Relaxed structures: Pmmn Cu3Sn(001) on Im-3m W(100)

3 cells of Cu3Sn(001) on 7 of W(100), with [1-10] along [02-1]; the film is strained by +2.7% and −3.0% in the plane and +0.4% along its normal. The learned potential PET-MAD placed the film on the substrate, for up to three pairs of terminations. DFT then relaxed up to 6 Å on each side of the interface, with the rest of the substrate held and the rest of the film rigid, and the same atoms of each slab alone.

The interface (54 Cu, 18 Sn and 56 W atoms), relaxed in r2SCAN+rVV10:
128
Lattice="3.1589 6.3177 0 -9.4765 3.1589 0 0 0 40.32" pbc="T T F"
W -4.732 1.579 7.361
W -1.573 1.579 7.361
W -7.891 4.738 7.361
W -4.732 4.738 7.361
W -1.573 4.738 7.361
W 1.586 4.738 7.361
W -4.732 7.897 7.361
W -9.474 3.159 8.756
W -6.315 3.159 8.756
W -3.156 3.159 8.756
W 0.002 3.159 8.756
W -6.315 6.318 8.756
W -3.156 6.318 8.756
W 0.002 6.318 8.756
W -4.738 1.579 10.406
W -1.579 1.579 10.406
W -7.897 4.738 10.406
W -4.738 4.738 10.406
W -1.579 4.738 10.406
W 1.58 4.738 10.406
W -4.738 7.897 10.406
W 0 0 11.95
W -6.318 3.159 11.95
W -3.159 3.159 11.95
W 0 3.159 11.95
W -6.318 6.318 11.95
W -3.159 6.318 11.95
W 0 6.318 11.95
W -1.581 1.58 13.548
W -7.895 4.738 13.548
W 1.578 4.74 13.548
W -4.736 7.895 13.546
W -4.734 4.734 13.553
W -1.579 4.738 13.556
W -1.579 7.894 13.551
W 0 0.003 15.084
W -6.318 3.151 15.097
W -3.16 3.158 15.107
W -0.002 3.169 15.106
W -6.311 6.308 15.094
W -3.153 6.308 15.111
W 0.003 6.315 15.114
W -1.571 1.59 16.711
W -7.886 4.742 16.703
W -4.733 4.715 16.725
W -1.585 4.748 16.747
W 1.586 4.736 16.71
W -4.745 7.886 16.704
W -1.577 7.888 16.737
W -0.001 0.039 18.148
W -6.362 3.121 18.19
W -3.147 3.144 18.227
W 0.015 3.218 18.2
W -6.285 6.263 18.177
W -3.198 6.315 18.233
W 0.053 6.307 18.229
Cu -4.816 4.629 19.642
Cu 1.774 4.686 19.599
Cu -7.928 4.779 19.576
Cu -1.599 4.712 19.726
Sn -1.442 1.641 20.033
Sn -1.59 7.844 20
Sn -4.939 7.951 20.067
Cu 0.201 5.938 20.925
Cu -6.508 3.42 21.026
Cu 0.397 3.387 21.018
Cu -6.418 6.011 20.999
Cu -3.369 5.97 20.994
Cu -3.237 3.429 21.148
Cu -9.065 3.717 21.666
Cu 2.124 4.881 22.208
Cu -1.486 4.944 22.35
Cu -4.986 1.911 22.581
Cu -1.028 2.481 22.708
Cu -5.219 4.542 22.675
Cu -7.349 2.817 23.292
Sn -7.804 5.496 23.261
Sn 0.476 6.919 23.319
Sn -3.631 6.412 23.479
Cu -3.125 3.434 23.556
Sn -6.346 8.395 24.686
Sn -0.982 4.175 24.875
Sn -5.27 3.11 24.969
Cu -0.514 1.532 25.129
Cu -5.777 5.767 25.118
Cu -1.536 6.799 25.124
Cu -2.869 2.313 25.788
Cu 1.343 3.366 25.788
Cu -7.628 3.905 25.788
Cu -3.416 4.958 25.788
Cu 0.796 6.011 25.788
Cu -3.922 7.578 25.788
Cu -0.236 0.207 27.269
Cu -4.995 1.799 27.268
Cu -0.783 2.852 27.268
Cu -5.501 4.419 27.269
Cu -1.289 5.472 27.269
Cu -6.048 7.064 27.268
Cu -7.355 2.583 27.977
Cu -3.143 3.636 27.977
Cu 1.069 4.689 27.977
Sn -2.615 1.004 28.169
Sn -7.88 5.216 28.169
Sn -3.668 6.269 28.169
Sn -5.247 3.11 29.647
Sn -1.035 4.163 29.647
Sn -6.3 8.375 29.647
Cu -0.511 1.532 29.891
Cu -5.776 5.744 29.891
Cu -1.564 6.797 29.891
Cu -2.857 2.285 30.532
Cu 1.354 3.338 30.532
Cu -7.64 3.935 30.532
Cu -3.429 4.988 30.532
Cu 0.783 6.041 30.532
Cu -3.91 7.55 30.532
Cu -0.244 0.193 32.038
Cu -4.985 1.813 32.041
Cu -0.773 2.866 32.041
Cu -5.508 4.404 32.038
Cu -1.297 5.457 32.038
Cu -6.038 7.078 32.041
Cu -7.354 2.582 32.596
Cu -3.142 3.635 32.596
Cu 1.07 4.688 32.596
Sn -2.615 1.006 32.993
Sn -7.88 5.217 32.993
Sn -3.668 6.27 32.993

The strained slab of Pmmn Cu3Sn(001) alone (54 Cu and 18 Sn atoms), relaxed in r2SCAN+rVV10:
72
Lattice="3.1589 6.3177 0 -9.4765 3.1589 0 0 0 25.92" pbc="T T F"
Sn -5.217 3.074 6.428
Sn -1.005 4.127 6.428
Sn -6.27 8.339 6.428
Cu -0.479 1.495 6.881
Cu -5.743 5.706 6.881
Cu -1.532 6.759 6.881
Cu -2.843 2.294 7.456
Cu 1.369 3.347 7.456
Cu -7.591 3.854 7.457
Cu -3.379 4.907 7.457
Cu 0.832 5.96 7.457
Cu -3.896 7.559 7.456
Cu -0.197 0.126 8.914
Cu -4.973 1.81 8.914
Cu -0.761 2.863 8.914
Cu -5.462 4.338 8.914
Cu -1.25 5.391 8.914
Cu -6.026 7.075 8.914
Cu -7.323 2.547 9.647
Cu -3.111 3.6 9.647
Cu 1.1 4.653 9.647
Sn -2.585 0.968 9.805
Sn -7.85 5.18 9.805
Sn -3.638 6.233 9.805
Sn -5.218 3.074 11.32
Sn -1.006 4.127 11.32
Sn -6.271 8.339 11.32
Cu -0.479 1.494 11.488
Cu -5.744 5.706 11.488
Cu -1.532 6.759 11.488
Cu -2.838 2.278 12.203
Cu 1.374 3.331 12.203
Cu -7.597 3.87 12.204
Cu -3.385 4.923 12.204
Cu 0.827 5.976 12.204
Cu -3.891 7.543 12.203
Cu -0.205 0.172 13.684
Cu -4.964 1.764 13.684
Cu -0.752 2.817 13.684
Cu -5.47 4.384 13.684
Cu -1.258 5.437 13.684
Cu -6.017 7.029 13.684
Cu -7.324 2.548 14.392
Cu -3.112 3.601 14.392
Cu 1.1 4.654 14.392
Sn -2.585 0.969 14.584
Sn -7.849 5.181 14.584
Sn -3.638 6.234 14.584
Sn -5.216 3.075 16.063
Sn -1.005 4.128 16.063
Sn -6.269 8.34 16.063
Cu -0.481 1.497 16.306
Cu -5.745 5.709 16.306
Cu -1.534 6.762 16.306
Cu -2.827 2.251 16.947
Cu 1.385 3.303 16.947
Cu -7.61 3.9 16.948
Cu -3.398 4.953 16.948
Cu 0.814 6.006 16.948
Cu -3.88 7.515 16.947
Cu -0.213 0.158 18.453
Cu -4.954 1.778 18.456
Cu -0.742 2.831 18.456
Cu -5.478 4.369 18.453
Cu -1.266 5.422 18.453
Cu -6.007 7.043 18.456
Cu -7.323 2.547 19.012
Cu -3.111 3.6 19.012
Cu 1.101 4.653 19.012
Sn -2.585 0.971 19.408
Sn -7.849 5.182 19.408
Sn -3.638 6.235 19.408
